Relaxed surfaces of AgSr2HgCdV3O12 (Ibca)

Miller indices refer to the conventional cell with roughly a = 13.1 Å, b = 13.1 Å, c = 13.1 Å. A slab's termination, or an adsorbate's site, needn't be the most stable one. Unless it was free, the lattice is the bulk crystal's, which may come from another functional.

A (001) slab (8 Ag, 8 Cd, 8 Hg, 96 O, 16 Sr and 24 V atoms), relaxed in r2SCAN with the first 68 atoms held:
160
Lattice="13.0786 0 0 0 13.0792 0 0 0 28.9472" pbc="T T F"
V 3.27 0 11.901
V 9.809 6.54 11.901
Ag 9.809 0 11.98
Ag 3.27 6.54 11.98
O 9.232 2.591 12.432
O 2.693 3.949 12.432
O 3.846 9.13 12.432
O 10.385 10.488 12.432
O 4.416 0.768 12.935
O 0.539 2.136 12.851
O 7.078 4.404 12.851
O 10.956 5.771 12.935
O 8.662 7.308 12.935
O 12.54 8.675 12.851
O 6.001 10.944 12.851
O 2.123 12.311 12.935
Hg 0 0 13.578
Hg 6.539 0 13.578
V 1.627 3.27 13.578
Sr 4.873 3.27 13.578
V 8.166 3.27 13.578
Sr 11.412 3.27 13.578
Hg 0 6.54 13.578
Hg 6.539 6.54 13.578
Sr 1.666 9.809 13.578
V 4.912 9.809 13.578
Sr 8.206 9.809 13.578
V 11.452 9.809 13.578
O 10.956 0.768 14.222
O 4.416 5.771 14.222
O 2.123 7.308 14.222
O 8.662 12.311 14.222
O 7.078 2.136 14.306
O 0.539 4.404 14.306
O 6.001 8.675 14.306
O 12.54 10.944 14.306
O 2.693 2.591 14.725
O 9.232 3.949 14.725
O 10.385 9.13 14.725
O 3.846 10.488 14.725
Ag 3.27 0 15.177
Ag 9.809 6.54 15.177
V 9.809 0 15.256
V 3.27 6.54 15.256
O 0.707 0.667 15.715
O 7.247 5.873 15.715
O 12.371 7.206 15.715
O 5.832 12.413 15.715
O 11.926 2.817 16.13
O 5.387 3.723 16.13
O 1.152 9.357 16.13
O 7.692 10.262 16.13
O 9.063 1.166 16.281
O 2.524 5.374 16.281
O 4.016 7.705 16.281
O 10.555 11.914 16.281
Sr 6.539 1.529 16.839
V 0 1.737 16.839
Cd 3.27 3.27 16.839
Cd 9.809 3.27 16.839
V 6.539 4.803 16.839
Sr 0 5.011 16.839
Sr 6.539 8.068 16.839
V 0 8.276 16.839
Cd 3.27 9.809 16.839
Cd 9.809 9.809 16.839
V 6.539 11.343 16.839
Sr 0 11.551 16.839
O 8.404 0.223 8.158
O 1.865 6.316 8.158
O 4.675 6.763 8.158
O 11.214 12.856 8.158
Ag 3.27 0 8.884
Ag 9.809 6.54 8.884
V 9.809 0 9.003
V 3.27 6.54 9.003
O 5.368 0.887 9.119
O 11.907 5.653 9.119
O 7.711 7.427 9.119
O 1.172 12.192 9.119
O 7.338 3.023 9.543
O 0.799 3.516 9.543
O 5.741 9.563 9.543
O 12.28 10.056 9.543
Sr 12.806 1.245 9.795
Sr 6.267 5.294 9.795
Sr 0.272 7.785 9.795
Sr 6.812 11.834 9.795
O 10.297 1.343 10.074
O 3.758 5.196 10.074
O 2.782 7.883 10.074
O 9.321 11.736 10.074
V 6.209 1.886 10.226
V 12.748 4.653 10.226
V 6.87 8.426 10.226
V 0.331 11.193 10.226
Cd 2.867 3.257 10.321
Cd 9.406 3.283 10.321
Cd 3.673 9.823 10.321
Cd 10.212 9.796 10.321
O 2.471 1.154 10.911
O 9.01 5.385 10.911
O 10.608 7.694 10.911
O 4.069 11.925 10.911
O 5.1 2.92 11.019
O 11.639 3.619 11.019
O 7.979 9.46 11.019
O 1.439 10.159 11.019
O 6.987 0.775 11.307
O 0.448 5.765 11.307
O 6.092 7.314 11.307
O 12.631 12.305 11.307
O 4.023 1.212 17.471
O 10.562 5.327 17.471
O 9.056 7.752 17.471
O 2.517 11.867 17.471
O 1.139 2.82 17.619
O 7.678 3.719 17.619
O 11.939 9.36 17.619
O 5.4 10.259 17.619
O 12.33 0.662 17.945
O 5.791 5.878 17.945
O 0.748 7.201 17.945
O 7.287 12.418 17.945
Ag 9.809 0 18.294
Ag 3.27 6.54 18.294
V 3.27 0 18.437
V 9.809 6.54 18.437
O 10.437 2.662 19.038
O 3.898 3.878 19.038
O 2.642 9.201 19.038
O 9.181 10.417 19.038
O 2.094 0.683 19.467
O 8.634 5.857 19.467
O 10.984 7.222 19.467
O 4.445 12.397 19.467
O 6.228 2.132 19.762
O 12.767 4.408 19.762
O 6.851 8.671 19.762
O 0.312 10.947 19.762
Sr 1.793 2.938 20.074
Sr 8.332 3.602 20.074
Sr 11.286 9.477 20.074
Sr 4.746 10.141 20.074
Hg 6.592 0.109 20.175
V 11.541 3.152 20.242
V 5.002 3.388 20.242
Hg 0.052 6.431 20.175
Hg 6.487 6.648 20.175
V 1.537 9.691 20.242
V 8.077 9.927 20.242
Hg 13.026 12.971 20.175
O 12.602 1.85 20.794
O 6.063 4.69 20.794
O 0.477 8.389 20.794
O 7.016 11.229 20.794
O 3.999 2.866 21.424
O 10.539 3.674 21.424
O 9.079 9.405 21.424
O 2.54 10.213 21.424

A (110) slab (8 Ag, 8 Cd, 8 Hg, 96 O, 16 Sr and 24 V atoms), relaxed in r2SCAN with the first 80 atoms held:
160
Lattice="11.3166 0 0 -3.7989 10.6599 0 0 0 33.081" pbc="T T F"
O 6.818 1.77 12.324
O 3.69 0.705 12.397
O 2.551 3.567 12.408
O 5.801 4.678 12.394
Sr 4.755 8.618 12.517
O 9.352 0.496 12.566
V 8.487 1.996 12.598
O -0.005 4.862 12.614
Sr 0.906 7.342 12.57
V 0.876 3.373 12.664
O 3.255 6.575 13.327
O 2.412 9.402 13.254
O 8.311 5.427 13.452
O -2.645 10.634 13.481
V 2.856 0.038 13.748
Ag 4.727 2.691 13.748
V 6.615 5.368 13.748
Ag -2.831 8.021 13.748
O 6.101 6.985 14.045
O -0.432 9.073 14.016
O 8.879 2.609 14.17
O 0.509 2.764 14.243
V 2.863 9.952 14.833
Sr 10.39 0.653 14.927
V 2.81 5.999 14.899
O 1.106 6.311 14.931
O 4.562 9.622 14.883
Sr -1.016 4.707 14.98
O 6.283 0.936 15.089
O 3.205 1.048 15.1
O 6.238 4.369 15.102
O 3.157 4.351 15.173
O -2.046 6.809 16.032
O 7.582 9.211 15.988
Cd 1.879 2.665 16.06
Hg 7.538 2.665 16.06
O 3.694 6.779 16.133
Hg -0.02 7.995 16.06
Cd 5.638 7.995 16.06
O 2.005 9.181 16.089
O 0.602 0.979 16.948
O 8.837 0.961 17.019
O 0.554 4.283 17.021
O 8.792 4.394 17.032
Sr 4.775 0.623 17.141
Sr 4.685 4.677 17.194
O 6.714 6.368 17.238
O -1.146 9.679 17.19
V -2.85 9.991 17.222
V 8.413 6.038 17.288
O 3.25 2.567 17.878
O 6.196 2.722 17.951
O 0.392 6.917 18.105
O 5.175 9.005 18.076
Ag 10.348 2.639 18.373
V 0.903 5.292 18.373
Ag 2.79 7.969 18.373
V 4.661 10.622 18.373
O 2.605 5.356 18.64
O 2.966 10.563 18.669
O -3.296 9.415 18.794
O 8.864 6.588 18.867
O 3.764 0.468 19.507
V 2.883 1.957 19.457
V 6.588 3.335 19.523
O 5.723 4.835 19.555
Sr 6.521 7.372 19.604
Sr -0.947 8.649 19.551
O 9.275 0.652 19.727
O 1.207 1.763 19.713
O 0.069 4.625 19.724
O 8.257 3.561 19.797
O 1.366 8.421 20.612
Hg 0 0 20.685
Cd 5.658 0 20.685
O 3.321 3.024 20.713
Cd -1.9 5.33 20.685
Hg 3.759 5.33 20.685
O 4.196 7.636 20.656
O 6.151 2.24 20.757
O 4.333 5.419 7.009
O 4.787 2.53 7.195
O 0.762 10.488 7.573
O 1.136 5.986 7.797
V 5.008 4.218 7.868
Ag 2.985 7.213 7.85
O 7.186 0.905 8.018
V 5.408 1.105 8.044
O 6.696 4.415 8.046
O 4.327 8.953 7.991
Sr 8.674 5.948 8.095
Sr -3.203 9.823 8.126
O 7.013 7.783 8.576
O -1.443 8.082 8.706
V 4.44 10.351 8.842
O 9.908 0.299 8.881
O 1.4 3.461 8.928
V 0.842 5.057 9.141
Ag 10.381 2.472 9.397
O -0.941 4.9 9.398
O 4.398 4.099 9.498
O 5.126 1.395 9.724
O -1.909 10.288 10.122
V 6.63 7.305 10.169
V -0.999 8.738 10.211
Sr 2.815 2.079 10.352
Sr 6.632 3.483 10.442
O 7.588 5.876 10.351
O 3.848 10.086 10.408
O 1.58 5.835 10.512
O 4.985 7.041 10.462
O 0.65 8.972 10.491
Hg 3.658 5.375 11.293
O 7.014 8.532 11.322
Hg 0.007 0.039 11.435
O 8.929 3.085 11.363
Cd 1.86 10.646 11.419
O 0.445 2.247 11.45
Cd -1.841 5.367 11.452
O -1.428 7.652 11.475
O -0.711 7.065 21.6
O 6.243 8.933 21.712
Sr 1.006 3.325 21.792
O 7.453 6.126 21.821
Sr 8.448 1.978 21.862
O 1.832 5.818 21.862
V 0.975 7.322 21.872
V 4.561 8.702 21.933
O -1.589 9.958 21.918
O 3.688 10.179 21.899
Ag -2.8 8.058 22.362
O -0.451 1.272 22.495
O -1.38 4.115 22.541
O 4.68 0.411 22.632
O 4.858 5.162 22.638
V 6.533 5.178 23.024
V 3.064 0.238 23.1
O 7.141 3.64 23.173
O 2.337 1.736 23.313
O 1.32 7.955 23.421
O 4.276 8.09 23.553
V 10.633 0.553 24.09
V -1.053 4.693 24.132
Sr 3.021 5.807 24.144
O 8.951 0.476 24.23
O 0.632 4.545 24.239
Sr 2.542 10.19 24.214
Cd 6.377 7.965 24.335
O 7.577 9.638 24.27
O -1.612 6.321 24.433
O 6.57 5.924 24.584
Hg -1.017 8.197 24.616
O -0.537 10.126 24.711
O -0.023 1.524 25.293
O 9.526 3.743 25.331
Cd 1.701 2.704 25.371
Hg 7.871 2.605 25.555
O 6.33 1.378 25.722
Ag 4.766 2.737 25.709
O 3.201 4.045 25.673

A (101) slab (8 Ag, 8 Cd, 8 Hg, 96 O, 16 Sr and 24 V atoms), relaxed in r2SCAN with the first 110 atoms held:
160
Lattice="11.3166 0 0 3.7591 10.674 0 0 0 36.5931" pbc="T T F"
O 3.764 1.253 12.222
O 5.801 9.518 12.318
Hg 0 0 12.405
Cd 5.658 0 12.405
Cd 1.88 5.337 12.405
Hg 7.538 5.337 12.405
O 9.275 1.156 12.491
O 11.312 9.421 12.587
O 3.25 3.713 13.227
O 1.208 1.722 13.447
O 6.196 3.727 13.398
O 3.157 6.948 13.422
O 6.238 7.018 13.403
V 2.883 2.041 13.487
Ag 10.348 3.321 13.536
O 8.311 8.977 13.495
Sr 10.301 7.293 13.634
V 6.615 8.69 13.592
O 11.871 5.313 14.286
O 6.151 1.055 14.381
O 8.793 5.359 14.388
O 14.572 9.657 14.428
Sr 8.464 0.022 14.714
V 6.589 2.671 14.714
Sr 4.685 5.359 14.714
V 14.126 8.008 14.714
O 3.322 1.485 15.039
O 8.258 2.547 15.046
O 12.423 8.136 15
O 6.102 9.24 15.142
Sr 0.996 0.705 15.793
V 12.219 4.645 15.835
O 11.386 3.141 15.932
V 8.414 5.957 15.94
Ag 8.486 10.015 15.891
O 5.723 3.392 16.03
O 2.605 4.446 16.024
O 3.694 7.328 16.005
O 9.271 7.431 15.981
O 6.715 6.166 16.201
O 9.97 0.459 16.84
O 10.885 10.308 16.936
Hg 3.759 2.661 17.023
Cd 9.417 2.661 17.023
Cd 5.638 7.998 17.023
Hg 11.297 7.998 17.023
O 11.709 5.689 17.109
O 8.864 4.864 17.205
O 4.562 9.831 17.845
O 4.913 0.877 18.021
O 1.794 1.931 18.016
O 7.582 8.668 18.04
O 7.449 2.181 18.113
O 13.322 8.566 18.065
V 14.18 10.04 18.105
V 6.615 0.677 18.21
Ag 2.791 5.982 18.154
Sr 6.522 4.617 18.252
O 5.175 6.756 18.904
O 10.576 2.776 18.999
O 4.196 3.838 19.006
O 10.17 7.861 19.046
V 12.246 2.651 19.332
Sr 10.37 5.301 19.332
V 8.467 7.988 19.332
Sr 6.591 10.638 19.332
O 8.021 6.339 19.618
O 12.683 4.267 19.664
O 13.801 10.638 19.657
O 6.963 0.01 19.76
Sr 12.293 8.704 20.411
Ag 8.486 2.002 20.509
O 2.966 7.02 20.55
V 4.662 7.307 20.453
O 1.322 1.596 20.648
V 4.635 3.281 20.558
O 6.31 3.601 20.599
O 5.039 8.979 20.642
O 8.12 9.049 20.623
O 4.267 1.61 20.819
O 11.282 6.576 21.458
O 9.559 4.167 21.554
Hg 7.518 5.323 21.641
Cd 13.176 5.323 21.641
Cd 9.397 10.66 21.641
Hg 15.056 10.66 21.641
O 5.476 6.478 21.727
O 3.753 4.069 21.823
O 10.768 9.036 22.463
O 9.997 1.667 22.639
O 13.714 9.05 22.634
O 6.916 1.597 22.658
O 12.069 3.625 22.731
O 8.725 7.045 22.683
V 10.401 7.364 22.723
V 10.374 3.339 22.828
Ag 6.549 8.643 22.772
Sr 2.743 1.942 22.87
O 8.072 10.635 23.522
O 1.235 0.007 23.624
O 2.352 6.378 23.617
O 7.014 4.306 23.664
Sr 8.444 0.008 23.95
V 6.568 2.657 23.95
Sr 4.665 5.345 23.95
V 14.106 7.994 23.95
O 4.865 2.784 24.236
O 10.839 6.808 24.275
O 4.459 7.87 24.282
O 9.86 3.889 24.378
Hg 11.506 7.56 7.824
O 4.028 5.13 8.22
O 11.508 3.06 8.746
O 12.671 5.943 8.757
O 9.349 7.161 8.784
O 3.554 7.768 8.883
V 3.111 6.121 9.109
Sr 14.059 10.025 9.13
Ag 6.734 0.209 9.375
O 8.886 1.318 9.73
O 2.742 2.317 9.732
O 11.838 9.074 9.735
Sr 10.545 5.117 9.939
O 6.866 7.953 9.888
V 1.058 2.494 10.022
V 8.517 7.849 10.105
O 0.602 0.768 10.298
Sr 6.662 10.522 10.297
O 8.941 9.538 10.395
O 3.436 5.568 10.788
Sr 4.57 3.39 11.002
V 8.414 1.976 11.21
O 8.76 3.679 11.223
Ag 4.754 7.479 11.181
O 6.677 1.759 11.282
O 12.037 3.644 11.276
V 12.205 8.593 11.344
O 8.924 6.752 11.42
O 13.859 8.958 11.409
O 11.825 6.934 11.57
Ag 12.115 5.013 24.7
Sr 8.532 6.031 25.02
O 10.133 9.813 25.125
V 8.51 9.95 25.059
V 0.783 0.687 25.198
O 1.624 2.139 25.229
O 7.739 8.383 25.206
O 13.296 8.627 25.219
O 7.36 1.965 25.283
O 10.393 1.029 25.469
O 6.104 6.074 26.047
Cd 5.705 8.258 26.085
Cd 9.239 2.689 26.176
O 4.179 0.281 26.359
O 5.076 10.255 26.377
Hg 4.838 2.045 26.924
O 8.193 4.413 26.921
V 6.599 5.009 27.401
O 5.379 3.779 27.68
O 6.728 5.92 28.703

A (011) slab (8 Ag, 8 Cd, 8 Hg, 96 O, 16 Sr and 24 V atoms), relaxed in r2SCAN with the first 102 atoms held:
160
Lattice="11.3166 0 0 -3.7585 10.6742 0 0 0 35.5924" pbc="T T F"
O 6.956 7.926 12.318
O 7.995 1.535 12.426
O 1.346 3.608 12.411
O -1.28 7.978 12.369
Sr 10.321 2.578 12.723
V 0.896 5.251 12.723
Sr 2.783 7.915 12.723
V 4.675 10.588 12.723
O 10.109 0.038 13.019
O -0.803 5.13 13.034
O 5.165 1.181 13.128
O 4.191 4.104 13.077
Sr 2.852 1.987 13.855
Ag 6.59 3.347 13.854
O 7.493 5.882 13.942
V 6.609 7.34 13.883
V -0.903 8.652 13.91
O 1.754 5.954 14.018
O 3.794 9.888 14.039
O -1.717 10.17 13.988
O 4.905 7.156 14.136
O 0.793 8.879 14.11
O 0.504 2.26 14.897
O 8.974 3.087 14.9
Hg 0 0 15.032
Cd 5.658 0 15.032
Cd -1.879 5.337 15.032
Hg 3.779 5.337 15.032
O -1.416 7.587 15.163
O 7.054 8.414 15.166
O 2.653 3.518 15.927
O 3.764 0.786 16.025
O 6.765 1.795 15.954
O 5.804 4.72 16.045
O 9.275 0.504 16.075
O 0.065 4.792 16.122
V 8.461 2.022 16.153
V 0.949 3.334 16.181
Ag 0.969 7.327 16.209
Sr 4.706 8.687 16.208
O 2.393 9.493 16.936
O 8.361 5.544 17.029
O 3.367 6.57 16.987
O -2.551 10.636 17.044
V 2.883 0.087 17.341
Sr 4.775 2.759 17.341
V 6.662 5.424 17.341
Sr -2.762 8.096 17.341
O -0.437 9.139 17.637
O 0.602 2.748 17.745
O 8.838 2.697 17.695
O 6.212 7.066 17.652
Ag 10.348 0.686 18.472
Sr -0.926 4.662 18.473
V 2.856 5.991 18.528
V 2.83 10.016 18.501
O 6.283 4.381 18.636
O 1.154 6.254 18.606
O 4.499 9.665 18.56
O 3.25 1.15 18.657
O 3.205 4.315 18.728
O 6.196 1.009 18.754
O -1.964 6.787 19.515
O 7.627 9.197 19.518
Cd 1.88 2.676 19.65
Hg 7.538 2.676 19.65
Hg 0 8.013 19.65
Cd 5.659 8.013 19.65
O 3.69 6.828 19.781
O 1.965 9.238 19.784
O 8.88 4.342 20.545
O 0.554 1.036 20.571
O 0.509 4.201 20.642
O 8.793 0.97 20.663
O 6.818 6.36 20.739
O -1.154 9.771 20.693
Sr 4.685 0.689 20.826
Ag 4.727 4.666 20.827
V 8.487 6.01 20.799
V -2.856 10.035 20.771
O 3.157 2.603 21.554
O 6.238 2.655 21.605
O 5.106 8.959 21.647
O 0.438 6.886 21.662
Sr 10.301 2.592 21.958
V 0.876 5.265 21.958
Sr 2.763 7.93 21.958
V 4.655 10.602 21.958
O 2.551 5.39 22.255
O 7.95 9.455 22.312
O 2.956 10.481 22.27
O 8.924 6.532 22.363
V 2.81 2.017 23.118
V 6.615 3.329 23.146
Sr 6.612 7.338 23.091
Ag -0.968 8.698 23.09
O 3.694 0.559 23.178
O 5.801 4.847 23.224
O 9.271 0.631 23.254
O 8.311 3.556 23.346
O -0.005 4.565 23.274
O 1.106 1.833 23.372
O -1.398 4.435 7.894
O 0.918 0.908 8.498
O 9.483 1.189 8.956
O 1.069 4.311 9.131
V -0.65 4.834 9.241
V 11.004 0.491 9.485
O -1.047 6.608 9.571
O 7.11 9.422 9.687
Hg 7.683 1.359 9.762
Ag 2.618 5.623 9.786
Cd 1.902 2.556 10.172
O 3.979 3.777 10.348
Hg 0.022 8.165 10.287
O 5.768 1.448 10.353
O 9.875 4.056 10.546
Cd 5.644 8.142 10.528
O 0.182 1.234 10.996
O 4.329 6.449 11.09
O 1.165 9.593 11.24
O 3.175 1.116 11.34
O 6.419 4.617 11.429
O 4.255 9.583 11.385
V 4.791 0.66 11.513
V 4.758 4.711 11.521
Sr 8.643 5.963 11.533
O 1.27 6.331 11.46
Ag -2.8 9.83 11.737
Cd 9.377 5.34 24.131
O 4.337 7.727 24.209
Hg 0.018 0.022 24.339
O 6.062 2.172 24.297
O 1.248 8.338 24.275
Cd 1.839 10.575 24.282
O 3.256 3.15 24.359
Hg 3.87 5.481 24.423
O 7.611 6.172 25.169
Ag 8.389 1.82 25.267
Sr 1.042 3.437 25.346
O -1.698 9.88 25.304
O 1.806 5.733 25.396
O -0.833 6.704 25.459
V 0.836 7.165 25.5
V 4.763 8.766 25.55
O 6.493 8.986 25.452
O 3.77 10.217 25.566
Sr 4.815 2.729 26.272
O 5.19 5.113 26.342
O 4.612 0.23 26.414
O 7.409 3.559 26.49
V 6.92 5.211 26.478
V 2.824 0.088 26.584
O 2.324 1.731 26.669
Sr -2.679 7.964 26.702
O 1.054 7.815 27.02
O 4.345 8.116 27.01
Sr 2.465 9.516 27.58
O 7.447 6.066 27.807
O -1.354 9.881 27.921
